Relaxed surfaces of LiZnP (P63/mmc)

Miller indices refer to the conventional cell with roughly a = 4.0 Å, c = 7.0 Å. A slab's termination, or an adsorbate's site, needn't be the most stable one. Unless it was free, the lattice is the bulk crystal's, which may come from another functional.

A (0001) slab (8 Li, 8 P and 8 Zn atoms), relaxed in r2SCAN with the first 10 atoms held:
24
Lattice="3.9676 0 0 0 6.8721 0 0 0 28.6443" pbc="T T F"
Zn 1.984 1.145 12.499
P 0 2.291 12.499
Zn 0 4.581 12.499
P 1.984 5.727 12.499
Li 0 0 14.322
Li 1.984 3.436 14.322
P 1.984 1.145 16.145
Zn 0 2.291 16.145
P 0 4.581 16.145
Zn 1.984 5.727 16.145
Li 0 6.707 7.613
P 1.984 1.097 8.707
Zn 0 2.322 8.701
P 0 4.576 8.971
Zn 1.984 5.679 9.157
Li 1.984 3.316 10.577
Li 0 0.068 10.746
Li 1.984 3.368 17.898
Li 0 0.12 18.067
Zn 0 4.63 19.487
P 1.984 5.732 19.674
Zn 1.984 1.114 19.943
P 0 2.339 19.938
Li 1.984 3.601 21.031

A (0001) slab (4 Li, 4 P and 4 Zn atoms), relaxed in r2SCAN with the first 6 atoms held:
12
Lattice="3.9676 0 0 -1.9838 3.436 0 0 0 26.8212" pbc="T T F"
P 1.984 1.145 10.676
Zn 0 2.291 10.676
Li 0 0 12.499
Zn 1.984 1.145 14.322
P 0 2.291 14.322
Li 0 0 16.145
Zn 1.984 1.145 6.915
P 0 2.291 7.239
Li 0 0 8.634
Zn 0 2.291 17.323
P 1.984 1.145 17.977
Li 0 0 19.189

A (10-10) slab (10 Li, 10 P and 10 Zn atoms), relaxed in r2SCAN with the first 16 atoms held:
30
Lattice="3.9676 0 0 0 7.2921 0 0 0 31.2402" pbc="T T F"
Zn 0 1.823 11.611
P 0 5.469 11.611
P 1.984 1.823 12.757
Zn 1.984 5.469 12.757
Li 0 0 13.902
Li 0 3.646 13.902
Zn 1.984 1.823 15.047
P 1.984 5.469 15.047
P 0 1.823 16.193
Zn 0 5.469 16.193
Li 1.984 0 17.338
Li 1.984 3.646 17.338
Zn 0 1.823 18.483
P 0 5.469 18.483
P 1.984 1.823 19.629
Zn 1.984 5.469 19.629
Li 0 3.644 7.423
P 1.984 4.63 8.348
Zn 1.984 2.29 8.807
P 0 1.109 9.238
Zn 0 5.746 9.177
Li 1.984 0 10.66
Li 1.984 3.979 10.795
Li 0 0.332 20.445
Li 0 3.646 20.58
P 1.984 4.755 22.002
Zn 1.984 2.1 22.064
Zn 0 5.936 22.433
P 0 0.984 22.892
Li 1.984 7.29 23.818
